Relaxed structures from a DFT study of the reaction O-AlEt2* + H2O → O-AlEt(OH)* + C2H6 (co-reactant's ligand exchange; following O-H* + AlEt3 → O-AlEt2* + C2H6; the grafted Al is bonded to one O and one OH of the surface) on hydroxylated α-Al2O3(0001), with 15.3 bridging OH per nm²

They can include metastable forms and reference structures, such as a clean host or a free molecule. Learned potentials proposed many of the starting structures, and made any amorphous part.

A slab (Al50C4H32O85), relaxed in r2SCAN+rVV10 with the first 35 atoms held:
171
Lattice="12.5758 0 0 -6.2879 10.891 0 0 0 25" pbc="T T F"
Al 0.001 0 6
Al 8.085 1.556 6
Al 3.594 3.112 6
Al -0.897 4.668 6
Al 7.187 6.224 6
Al 2.696 7.78 6
Al -1.796 9.335 6
O 11.002 0.59 6.137
O 1.299 1.069 6.137
O 3.871 1.453 6.137
O 6.511 2.146 6.137
O 9.383 2.625 6.137
O -0.621 3.009 6.137
O 2.019 3.702 6.137
O 4.892 4.181 6.137
O 7.464 4.565 6.137
O -2.472 5.258 6.137
O 0.401 5.737 6.137
O 2.972 6.121 6.137
O 5.612 6.814 6.137
O -4.091 7.293 6.137
O -1.519 7.677 6.137
O 1.121 8.369 6.137
O 3.994 8.848 6.137
O 6.565 9.233 6.137
O -3.37 9.925 6.137
O -0.498 10.404 6.137
O 2.074 10.788 6.137
Al 5.39 1.038 7.002
Al 0.899 2.594 7.002
Al 8.984 4.149 7.002
Al 4.492 5.705 7.002
Al 0.001 7.261 7.002
Al -4.49 8.817 7.002
Al 3.594 10.373 7.002
Al 2.695 0.518 7.283
Al 10.779 2.073 7.28
Al 6.29 3.63 7.282
Al 1.799 5.189 7.28
Al -2.696 6.744 7.278
Al 5.39 8.299 7.282
Al 0.9 9.854 7.281
O 4.276 0.068 8.283
O 6.788 0.558 8.278
O 9.598 0.932 8.278
O -0.212 1.622 8.278
O 2.298 2.122 8.289
O 5.109 2.491 8.286
O 7.869 3.174 8.281
O 10.379 3.67 8.273
O 0.62 4.046 8.283
O 3.38 4.728 8.285
O 5.89 5.221 8.281
O 8.698 5.598 8.278
O -1.12 6.29 8.272
O 1.399 6.784 8.277
O 4.207 7.153 8.278
O 6.971 7.845 8.277
O -3.092 8.339 8.276
O -0.287 8.712 8.281
O 2.476 9.4 8.279
O 4.993 9.894 8.276
O -4.773 10.271 8.277
Al -0.906 4.667 9.133
Al 0.002 -0.001 9.151
Al 8.088 1.55 9.153
Al 3.602 3.111 9.156
Al 7.188 6.223 9.151
Al 2.698 7.781 9.16
Al -1.801 9.336 9.157
Al 5.391 1.03 9.615
Al 0.901 2.595 9.615
Al 8.976 4.146 9.614
Al 4.497 5.706 9.61
Al -0.012 7.276 9.6
Al -4.492 8.816 9.612
Al 3.592 10.367 9.614
O -0.631 3.228 10.443
O 0.192 5.64 10.436
O 8.362 0.116 10.464
O 11.189 0.476 10.463
O 1.119 0.97 10.471
O 3.867 1.677 10.466
O 6.698 2.028 10.466
O 9.197 2.517 10.467
O 2.219 3.612 10.502
O 4.696 4.082 10.502
O 7.458 4.782 10.466
O -2.293 5.143 10.469
O 2.972 6.321 10.457
O 5.806 6.699 10.454
O 8.299 7.181 10.456
O -1.528 7.893 10.465
O 1.305 8.237 10.474
O 3.801 8.735 10.455
O 6.568 9.461 10.457
O -3.182 9.813 10.461
O -0.68 10.291 10.471
Al 1.744 5.231 11.319
Al 2.7 0.503 11.392
Al 10.779 2.065 11.386
Al 6.303 3.618 11.386
Al -2.706 6.739 11.398
Al 5.392 8.305 11.374
Al 0.911 9.839 11.391
Al 12.557 0.021 11.727
Al 8.065 1.566 11.729
Al 3.578 3.103 11.736
Al -0.917 4.661 11.69
Al 7.168 6.247 11.722
Al -1.81 9.338 11.734
Al 2.665 7.758 11.758
O 0.65 4.188 12.498
O 4.258 7.336 12.511
O 6.943 0.43 12.613
H 4.835 0.58 12.648
O 9.609 1.102 12.566
O -0.42 1.548 12.621
O 2.458 1.992 12.624
H 0.329 2.167 12.636
O 5.134 2.629 12.553
O 7.662 3.095 12.627
O -2.032 3.559 12.611
O 6.025 5.111 12.613
O 8.701 5.773 12.576
O -1.266 6.194 12.613
H -0.523 6.826 12.607
O 6.767 7.771 12.612
O -2.95 8.218 12.582
H 7.527 8.377 12.639
O -0.26 8.849 12.56
O 2.275 9.304 12.624
O 5.135 9.789 12.597
H 3.046 9.896 12.646
O -4.765 10.437 12.567
O -2.213 10.864 12.627
H 8.413 3.713 12.66
H 4.204 5.082 12.718
O 1.686 6.557 12.677
O 3.336 4.614 12.835
H 7.329 0.138 13.442
H -1.652 3.266 13.443
H 0.686 4.442 13.433
H 4.459 7.445 13.44
H 5.479 9.489 13.441
H 9.788 1.322 13.479
H 2.837 1.7 13.456
H 5.334 2.804 13.472
H 6.408 4.843 13.453
H 8.843 6.005 13.502
H -2.784 8.016 13.509
H -0.095 9.051 13.481
H -4.602 10.664 13.482
Al 2.435 5.729 14.059
H -1.85 6.329 14.184
H 1.34 2.697 14.944
O -2.47 6.629 14.897
H 0.042 4.846 15.044
H 4.793 6.537 14.996
H 3.353 8.676 14.981
C 1.114 4.837 15.297
C 3.744 6.54 15.324
C 1.511 3.422 15.746
H -2.074 6.392 15.737
C 3.356 7.952 15.802
H 2.574 3.369 16.004
H 1.173 5.511 16.164
H 3.744 5.872 16.198
H 2.341 7.963 16.214
H 0.956 3.074 16.622
H 4.019 8.336 16.583

A slab (Al50C4H32O85), relaxed in r2SCAN+rVV10 with the first 35 atoms held:
171
Lattice="12.5758 0 0 -6.2879 10.891 0 0 0 25" pbc="T T F"
Al 0.001 0 6
Al 8.085 1.556 6
Al 3.594 3.112 6
Al -0.897 4.668 6
Al 7.187 6.224 6
Al 2.696 7.78 6
Al -1.796 9.335 6
O 11.002 0.59 6.137
O 1.299 1.069 6.137
O 3.871 1.453 6.137
O 6.511 2.146 6.137
O 9.383 2.625 6.137
O -0.621 3.009 6.137
O 2.019 3.702 6.137
O 4.892 4.181 6.137
O 7.464 4.565 6.137
O -2.472 5.258 6.137
O 0.401 5.737 6.137
O 2.972 6.121 6.137
O 5.612 6.814 6.137
O -4.091 7.293 6.137
O -1.519 7.677 6.137
O 1.121 8.369 6.137
O 3.994 8.848 6.137
O 6.565 9.233 6.137
O -3.37 9.925 6.137
O -0.498 10.404 6.137
O 2.074 10.788 6.137
Al 5.39 1.038 7.002
Al 0.899 2.594 7.002
Al 8.984 4.149 7.002
Al 4.492 5.705 7.002
Al 0.001 7.261 7.002
Al -4.49 8.817 7.002
Al 3.594 10.373 7.002
Al 2.695 0.518 7.282
Al 10.779 2.072 7.281
Al 6.29 3.63 7.281
Al 1.798 5.19 7.28
Al -2.694 6.744 7.279
Al 5.389 8.298 7.28
Al 0.9 9.854 7.282
O 4.272 0.071 8.287
O 6.785 0.56 8.281
O 9.598 0.934 8.278
O -0.215 1.622 8.282
O 2.296 2.117 8.287
O 5.105 2.489 8.286
O 7.871 3.174 8.283
O 10.385 3.669 8.283
O 0.616 4.043 8.282
O 3.379 4.728 8.277
O 5.893 5.221 8.277
O 8.704 5.597 8.281
O -1.119 6.291 8.276
O 1.397 6.785 8.275
O 4.212 7.154 8.272
O 6.974 7.843 8.278
O -3.092 8.341 8.278
O -0.289 8.715 8.278
O 2.478 9.401 8.278
O 4.993 9.893 8.273
O -4.776 10.269 8.281
Al 3.596 3.115 9.15
Al -0.899 4.672 9.144
Al 7.192 6.219 9.148
Al 6.283 10.887 9.148
Al 8.087 1.55 9.155
Al 2.702 7.783 9.167
Al -1.799 9.336 9.156
Al 5.385 1.04 9.619
Al 0.899 2.59 9.608
Al 8.985 4.144 9.617
Al 4.5 5.709 9.6
Al -0.004 7.276 9.6
Al -4.495 8.813 9.611
Al 3.585 10.36 9.615
O 0.197 5.628 10.438
O 2.978 6.337 10.426
O 8.358 0.123 10.462
O 11.182 0.468 10.463
O 1.106 0.962 10.473
O 3.855 1.688 10.48
O 6.692 2.036 10.474
O 9.204 2.519 10.476
O -0.609 3.218 10.48
O 2.2 3.611 10.485
O 4.702 4.082 10.479
O 7.47 4.783 10.467
O -2.281 5.134 10.483
O 5.811 6.693 10.451
O 8.309 7.183 10.464
O -1.524 7.898 10.463
O 1.302 8.255 10.459
O 3.799 8.734 10.459
O 6.556 9.443 10.46
O -3.19 9.813 10.47
O -0.69 10.3 10.472
Al 1.788 5.258 11.323
Al 2.683 0.515 11.384
Al 10.783 2.059 11.395
Al 6.298 3.625 11.4
Al -2.687 6.74 11.382
Al 5.37 8.268 11.388
Al 0.908 9.848 11.391
Al 8.065 1.57 11.732
Al 3.58 3.152 11.719
Al -0.884 4.659 11.713
Al 7.177 6.238 11.715
Al -1.815 9.371 11.734
Al 6.241 10.849 11.715
Al 2.632 7.755 11.78
H -0.489 6.843 12.468
O 4.228 7.291 12.511
O 4.039 0.012 12.623
O 6.93 0.444 12.601
O 9.61 1.106 12.571
O -0.44 1.469 12.638
O 2.367 2.077 12.61
O 5.094 2.659 12.583
O 7.66 3.092 12.634
O -1.981 3.55 12.642
O 0.685 4.323 12.636
O 6.045 5.11 12.593
H 3.972 5.304 12.622
O 8.728 5.771 12.578
O -1.241 6.227 12.604
O 1.585 6.586 12.607
O 6.771 7.753 12.617
O -2.929 8.22 12.613
H 7.516 8.374 12.638
O -0.273 8.878 12.553
O 2.262 9.312 12.625
O 5.113 9.741 12.598
O -4.772 10.446 12.559
H 4.793 0.624 12.665
H 0.415 1.913 12.66
H 8.403 3.715 12.674
O 3.211 4.689 12.679
H 3.035 9.9 12.655
H 1.06 3.441 12.76
H 7.273 0.156 13.45
H 9.773 1.329 13.487
H 2.675 1.846 13.492
H 5.253 2.907 13.494
H -1.576 3.257 13.463
H 6.368 4.86 13.462
H 8.822 6.08 13.479
H 4.329 7.393 13.46
H -2.551 7.973 13.46
H -0.022 8.953 13.473
H 5.425 9.455 13.459
H -4.587 10.597 13.485
Al 1.941 5.588 14.112
H -0.542 6.144 14.149
H 0.418 2.464 14.683
H 5.198 6.222 14.809
O 0.139 6.241 14.864
H 3.189 7.811 14.913
H 2.742 3.319 15.149
C 3.114 6.769 15.262
C 1.877 3.969 15.362
C 0.643 3.079 15.557
H -0.109 5.644 15.577
H -0.273 3.659 15.747
C 4.503 6.242 15.657
H 4.439 5.213 16.027
H 2.527 6.86 16.189
H 2.129 4.399 16.345
H 0.729 2.389 16.405
H 4.992 6.831 16.442

A slab (Al50C4H32O85), relaxed in r2SCAN+rVV10 with the first 35 atoms held:
171
Lattice="12.5758 0 0 -6.2879 10.891 0 0 0 25" pbc="T T F"
Al 0.001 0 6
Al 8.085 1.556 6
Al 3.594 3.112 6
Al -0.897 4.668 6
Al 7.187 6.224 6
Al 2.696 7.78 6
Al -1.796 9.335 6
O 11.002 0.59 6.137
O 1.299 1.069 6.137
O 3.871 1.453 6.137
O 6.511 2.146 6.137
O 9.383 2.625 6.137
O -0.621 3.009 6.137
O 2.019 3.702 6.137
O 4.892 4.181 6.137
O 7.464 4.565 6.137
O -2.472 5.258 6.137
O 0.401 5.737 6.137
O 2.972 6.121 6.137
O 5.612 6.814 6.137
O -4.091 7.293 6.137
O -1.519 7.677 6.137
O 1.121 8.369 6.137
O 3.994 8.848 6.137
O 6.565 9.233 6.137
O -3.37 9.925 6.137
O -0.498 10.404 6.137
O 2.074 10.788 6.137
Al 5.39 1.038 7.002
Al 0.899 2.594 7.002
Al 8.984 4.149 7.002
Al 4.492 5.705 7.002
Al 0.001 7.261 7.002
Al -4.49 8.817 7.002
Al 3.594 10.373 7.002
Al 2.695 0.518 7.282
Al 10.779 2.072 7.282
Al 6.29 3.63 7.28
Al 1.799 5.191 7.279
Al -2.694 6.744 7.279
Al 5.389 8.297 7.281
Al 0.9 9.854 7.282
O 4.272 0.07 8.285
O 6.786 0.56 8.279
O 9.599 0.934 8.278
O -0.215 1.622 8.282
O 2.296 2.116 8.285
O 5.105 2.49 8.284
O 7.871 3.175 8.283
O 10.385 3.669 8.282
O 0.616 4.043 8.28
O 3.379 4.728 8.275
O 5.894 5.221 8.278
O 8.704 5.598 8.282
O -1.12 6.291 8.275
O 1.398 6.785 8.275
O 4.212 7.154 8.274
O 6.974 7.843 8.279
O -3.093 8.34 8.278
O -0.288 8.715 8.278
O 2.478 9.401 8.279
O 4.993 9.893 8.276
O -4.776 10.269 8.282
Al 3.595 3.115 9.147
Al -0.898 4.671 9.141
Al 8.088 1.55 9.154
Al 7.192 6.22 9.15
Al 2.702 7.782 9.171
Al -1.8 9.336 9.155
Al 6.284 10.888 9.152
Al 5.386 1.039 9.617
Al 0.899 2.589 9.608
Al 8.984 4.144 9.617
Al 4.5 5.709 9.601
Al -0.005 7.275 9.598
Al -4.497 8.814 9.612
Al 3.587 10.359 9.617
O 0.198 5.632 10.437
O 2.979 6.335 10.431
O 8.358 0.124 10.458
O 11.183 0.471 10.468
O 1.103 0.962 10.475
O 3.854 1.684 10.473
O 6.693 2.036 10.469
O 9.204 2.52 10.476
O -0.61 3.218 10.478
O 2.202 3.611 10.479
O 4.702 4.081 10.477
O 7.47 4.784 10.469
O -2.281 5.136 10.483
O 5.81 6.693 10.454
O 8.308 7.184 10.466
O -1.524 7.898 10.463
O 1.3 8.247 10.463
O 3.8 8.732 10.461
O 6.556 9.445 10.464
O -3.19 9.811 10.47
O -0.69 10.299 10.47
Al 1.788 5.257 11.321
Al 2.682 0.513 11.385
Al 10.784 2.061 11.397
Al 6.298 3.626 11.398
Al -2.689 6.741 11.383
Al 5.37 8.27 11.394
Al 0.907 9.847 11.384
Al 8.063 1.571 11.73
Al 3.582 3.139 11.711
Al -0.885 4.663 11.707
Al 7.175 6.239 11.719
Al -1.815 9.37 11.733
Al 6.241 10.854 11.722
Al 2.632 7.748 11.79
H -0.494 6.851 12.477
O 4.229 7.297 12.522
O 4.04 0.009 12.621
O 6.929 0.443 12.599
O 9.608 1.108 12.568
O 2.365 2.066 12.595
O 5.103 2.651 12.566
O 7.659 3.093 12.632
O -1.981 3.553 12.639
O 0.686 4.318 12.612
O 6.039 5.112 12.6
H 3.979 5.273 12.636
O 8.727 5.771 12.579
O -1.239 6.226 12.608
O 1.607 6.57 12.634
O 6.77 7.753 12.621
O -2.928 8.219 12.614
H 7.513 8.377 12.642
O -0.272 8.874 12.553
O 2.26 9.321 12.603
O 5.109 9.745 12.596
H 3.034 9.908 12.628
O -4.772 10.443 12.561
H 4.794 0.622 12.664
O -0.445 1.468 12.662
H 0.412 1.904 12.727
H 1.051 3.43 12.722
H 8.404 3.715 12.671
O 3.214 4.663 12.683
H 7.275 0.156 13.447
H 9.773 1.313 13.487
H 2.661 1.854 13.486
H 5.267 2.871 13.483
H -1.574 3.248 13.454
H 6.366 4.857 13.465
H 8.826 6.08 13.48
H 4.357 7.337 13.471
H -2.549 7.973 13.46
H -0.028 8.979 13.473
H 5.4 9.466 13.467
H -4.581 10.596 13.486
Al 1.956 5.503 14.11
H -0.52 6.107 14.145
H 3.146 8.645 14.69
H 3.677 2.766 14.82
H 1.118 3.034 14.88
O 0.154 6.147 14.871
H 4.255 6.349 15.109
C 1.795 3.812 15.268
C 3.19 6.54 15.338
H -0.109 5.51 15.544
C 2.981 8.041 15.585
C 3.121 3.157 15.681
H 1.947 8.24 15.883
H 3.786 3.886 16.152
H 1.316 4.131 16.211
H 3.066 6.034 16.307
H 3.011 2.324 16.385
H 3.623 8.441 16.379

A slab (Al50C4H32O85), relaxed in r2SCAN+rVV10 with the first 35 atoms held:
171
Lattice="12.5758 0 0 -6.2879 10.891 0 0 0 25" pbc="T T F"
Al 0.001 0 6
Al 8.085 1.556 6
Al 3.594 3.112 6
Al -0.897 4.668 6
Al 7.187 6.224 6
Al 2.696 7.78 6
Al -1.796 9.335 6
O 11.002 0.59 6.137
O 1.299 1.069 6.137
O 3.871 1.453 6.137
O 6.511 2.146 6.137
O 9.383 2.625 6.137
O -0.621 3.009 6.137
O 2.019 3.702 6.137
O 4.892 4.181 6.137
O 7.464 4.565 6.137
O -2.472 5.258 6.137
O 0.401 5.737 6.137
O 2.972 6.121 6.137
O 5.612 6.814 6.137
O -4.091 7.293 6.137
O -1.519 7.677 6.137
O 1.121 8.369 6.137
O 3.994 8.848 6.137
O 6.565 9.233 6.137
O -3.37 9.925 6.137
O -0.498 10.404 6.137
O 2.074 10.788 6.137
Al 5.39 1.038 7.002
Al 0.899 2.594 7.002
Al 8.984 4.149 7.002
Al 4.492 5.705 7.002
Al 0.001 7.261 7.002
Al -4.49 8.817 7.002
Al 3.594 10.373 7.002
Al 2.695 0.518 7.283
Al 10.78 2.072 7.28
Al 6.29 3.63 7.281
Al 1.799 5.189 7.28
Al -2.696 6.744 7.279
Al 5.39 8.299 7.282
Al 0.9 9.854 7.281
O 4.276 0.068 8.283
O 6.788 0.558 8.278
O 9.598 0.932 8.278
O -0.212 1.622 8.278
O 2.298 2.122 8.289
O 5.109 2.491 8.285
O 7.869 3.174 8.281
O 10.379 3.67 8.273
O 0.62 4.046 8.283
O 3.38 4.728 8.284
O 5.889 5.221 8.28
O 8.698 5.598 8.278
O -1.119 6.29 8.272
O 1.399 6.784 8.277
O 4.207 7.153 8.278
O 6.971 7.845 8.276
O -3.092 8.339 8.276
O -0.286 8.712 8.281
O 2.476 9.4 8.279
O 4.993 9.894 8.276
O -4.773 10.271 8.277
Al -0.906 4.667 9.133
Al 0.002 -0.001 9.151
Al 8.088 1.55 9.153
Al 3.603 3.111 9.155
Al 7.188 6.224 9.151
Al 2.698 7.781 9.16
Al -1.801 9.336 9.157
Al 5.392 1.03 9.615
Al 0.901 2.594 9.615
Al 8.976 4.147 9.613
Al 4.497 5.706 9.61
Al -0.012 7.276 9.6
Al -4.491 8.816 9.612
Al 3.592 10.367 9.613
O -0.63 3.228 10.443
O 0.193 5.64 10.437
O 8.362 0.116 10.464
O 11.189 0.477 10.464
O 1.119 0.97 10.471
O 3.867 1.677 10.465
O 6.698 2.028 10.466
O 9.197 2.517 10.467
O 2.219 3.611 10.502
O 4.696 4.082 10.501
O 7.458 4.782 10.466
O -2.292 5.143 10.47
O 2.972 6.321 10.456
O 5.806 6.699 10.453
O 8.299 7.181 10.457
O -1.527 7.893 10.465
O 1.305 8.238 10.473
O 3.801 8.735 10.454
O 6.568 9.461 10.457
O -3.183 9.813 10.462
O -0.68 10.291 10.471
Al 1.745 5.231 11.321
Al 2.7 0.503 11.392
Al 10.779 2.065 11.385
Al 6.303 3.619 11.386
Al -2.705 6.739 11.398
Al 5.392 8.305 11.374
Al 0.911 9.839 11.392
Al 12.557 0.021 11.727
Al 8.065 1.567 11.728
Al 3.578 3.103 11.735
Al -0.917 4.66 11.691
Al 7.168 6.247 11.721
Al -1.81 9.338 11.734
Al 2.665 7.759 11.757
O 0.65 4.188 12.498
O 4.257 7.337 12.51
O 6.943 0.431 12.612
H 4.836 0.58 12.648
O 9.609 1.102 12.566
O -0.42 1.547 12.621
O 2.459 1.992 12.624
H 0.33 2.166 12.637
O 5.133 2.632 12.554
O 7.662 3.095 12.626
O -2.031 3.558 12.611
O 6.024 5.112 12.612
O 8.701 5.772 12.576
O -1.266 6.194 12.613
H -0.523 6.826 12.607
O 6.767 7.771 12.611
O -2.949 8.217 12.582
H 7.526 8.377 12.639
O -0.26 8.849 12.56
O 2.275 9.305 12.624
O 5.135 9.789 12.596
H 3.045 9.898 12.645
O -4.765 10.437 12.567
O -2.212 10.865 12.628
H 8.412 3.714 12.66
H 4.2 5.086 12.711
O 1.685 6.558 12.677
O 3.334 4.617 12.83
H 7.327 0.14 13.443
H -1.647 3.263 13.441
H 0.688 4.44 13.434
H 4.458 7.441 13.44
H 5.476 9.49 13.442
H 9.784 1.328 13.479
H 2.842 1.698 13.454
H 5.333 2.806 13.473
H 6.404 4.845 13.453
H 8.842 6.005 13.502
H -2.781 8.015 13.51
H -0.093 9.048 13.481
H -4.604 10.666 13.482
Al 2.435 5.731 14.058
H -1.848 6.328 14.186
O -2.467 6.63 14.899
H 1.369 2.689 14.951
H 4.792 6.549 14.996
H 3.336 8.677 14.983
H 0.052 4.816 15.053
C 1.125 4.827 15.299
C 3.742 6.544 15.323
C 1.551 3.419 15.745
H -2.069 6.397 15.74
C 3.344 7.952 15.804
H 2.621 3.38 15.976
H 1.179 5.502 16.165
H 3.746 5.874 16.195
H 2.33 7.955 16.217
H 1.022 3.067 16.636
H 4.005 8.34 16.585

A slab (Al50C2H26O85), relaxed in r2SCAN+rVV10 with the first 35 atoms held:
163
Lattice="12.5758 0 0 -6.2879 10.891 0 0 0 25" pbc="T T F"
Al 0.001 0 6
Al 8.085 1.556 6
Al 3.594 3.112 6
Al -0.897 4.668 6
Al 7.187 6.224 6
Al 2.696 7.78 6
Al -1.796 9.335 6
O 11.002 0.59 6.137
O 1.299 1.069 6.137
O 3.871 1.453 6.137
O 6.511 2.146 6.137
O 9.383 2.625 6.137
O -0.621 3.009 6.137
O 2.019 3.702 6.137
O 4.892 4.181 6.137
O 7.464 4.565 6.137
O -2.472 5.258 6.137
O 0.401 5.737 6.137
O 2.972 6.121 6.137
O 5.612 6.814 6.137
O -4.091 7.293 6.137
O -1.519 7.677 6.137
O 1.121 8.369 6.137
O 3.994 8.848 6.137
O 6.565 9.233 6.137
O -3.37 9.925 6.137
O -0.498 10.404 6.137
O 2.074 10.788 6.137
Al 5.39 1.038 7.002
Al 0.899 2.594 7.002
Al 8.984 4.149 7.002
Al 4.492 5.705 7.002
Al 0.001 7.261 7.002
Al -4.49 8.817 7.002
Al 3.594 10.373 7.002
Al 2.694 0.519 7.283
Al 10.78 2.073 7.28
Al 6.29 3.63 7.281
Al 1.797 5.188 7.281
Al -2.695 6.743 7.278
Al 5.39 8.299 7.282
Al 0.9 9.854 7.28
O 4.275 0.068 8.284
O 6.788 0.557 8.277
O 9.598 0.931 8.278
O -0.213 1.621 8.277
O 2.298 2.122 8.289
O 5.108 2.491 8.285
O 7.868 3.174 8.281
O 10.377 3.669 8.271
O 0.62 4.047 8.284
O 3.381 4.729 8.284
O 5.89 5.222 8.282
O 8.697 5.599 8.276
O -1.12 6.29 8.271
O 1.4 6.783 8.278
O 4.208 7.153 8.28
O 6.971 7.845 8.279
O -3.093 8.34 8.277
O -0.285 8.713 8.279
O 2.477 9.398 8.279
O 4.993 9.893 8.276
O -4.773 10.27 8.279
Al -0.908 4.665 9.141
Al 7.19 6.223 9.148
Al 0.002 0.001 9.151
Al 8.088 1.548 9.151
Al 3.601 3.111 9.158
Al 2.698 7.78 9.16
Al -1.8 9.336 9.154
Al 5.389 1.032 9.614
Al 0.899 2.599 9.619
Al 8.978 4.144 9.611
Al 4.495 5.705 9.61
Al -0.013 7.275 9.599
Al -4.492 8.818 9.613
Al 3.593 10.365 9.613
O -0.637 3.228 10.438
O 0.184 5.642 10.435
O 8.362 0.111 10.463
O 11.189 0.474 10.463
O 1.119 0.971 10.47
O 3.866 1.68 10.468
O 6.7 2.025 10.463
O 9.196 2.513 10.464
O 2.225 3.618 10.499
O 4.703 4.082 10.499
O 7.461 4.784 10.463
O -2.296 5.139 10.464
O 2.973 6.32 10.463
O 5.802 6.7 10.461
O 8.302 7.185 10.462
O -1.526 7.9 10.459
O 1.305 8.237 10.473
O 3.802 8.734 10.46
O 6.567 9.459 10.46
O -3.185 9.813 10.47
O -0.68 10.294 10.469
Al 1.722 5.226 11.321
Al 2.7 0.513 11.401
Al 10.781 2.067 11.383
Al 6.309 3.614 11.38
Al -2.689 6.735 11.388
Al 5.391 8.303 11.378
Al 0.91 9.836 11.389
Al 12.558 0.024 11.725
Al 8.069 1.561 11.725
Al 3.585 3.115 11.74
Al -0.925 4.67 11.717
Al 7.169 6.248 11.715
Al -1.811 9.348 11.726
Al 2.661 7.752 11.754
O 5.141 2.626 12.549
O 0.638 4.19 12.487
O 4.252 7.336 12.545
O 6.947 0.427 12.613
O 9.61 1.09 12.562
O -0.421 1.547 12.617
O 2.449 2.013 12.613
H 0.323 2.174 12.631
O 7.667 3.091 12.624
O -2.046 3.547 12.607
O 6.033 5.106 12.602
O 8.702 5.762 12.566
O -1.316 6.195 12.616
O 6.773 7.768 12.618
O -2.938 8.216 12.608
H 7.531 8.376 12.646
O -0.267 8.855 12.562
O 2.272 9.295 12.629
O 5.144 9.784 12.606
O -4.765 10.441 12.571
O -2.215 10.869 12.628
H 4.824 0.593 12.652
H 8.426 3.699 12.652
H 4.266 5.089 12.693
O 1.684 6.547 12.67
H -0.557 6.801 12.661
H 3.038 9.895 12.652
O 3.394 4.636 12.842
H 7.344 0.138 13.438
H -1.66 3.273 13.443
H 6.399 4.833 13.447
H -2.554 7.935 13.442
H 5.525 9.495 13.439
H 9.792 1.326 13.471
H 2.755 1.775 13.491
H 5.337 2.8 13.469
H 0.733 4.279 13.461
H 8.87 6.013 13.474
H 4.389 7.614 13.451
H -0.084 9.088 13.472
H -4.598 10.675 13.483
Al 2.493 5.751 14.025
H 5.617 6.531 14.813
O 1.46 4.608 14.883
H 3.494 7.855 15.191
C 3.512 6.773 15.387
H 1.074 4.854 15.721
C 4.958 6.323 15.662
H 5.01 5.245 15.852
H 2.94 6.667 16.319
H 5.396 6.819 16.535
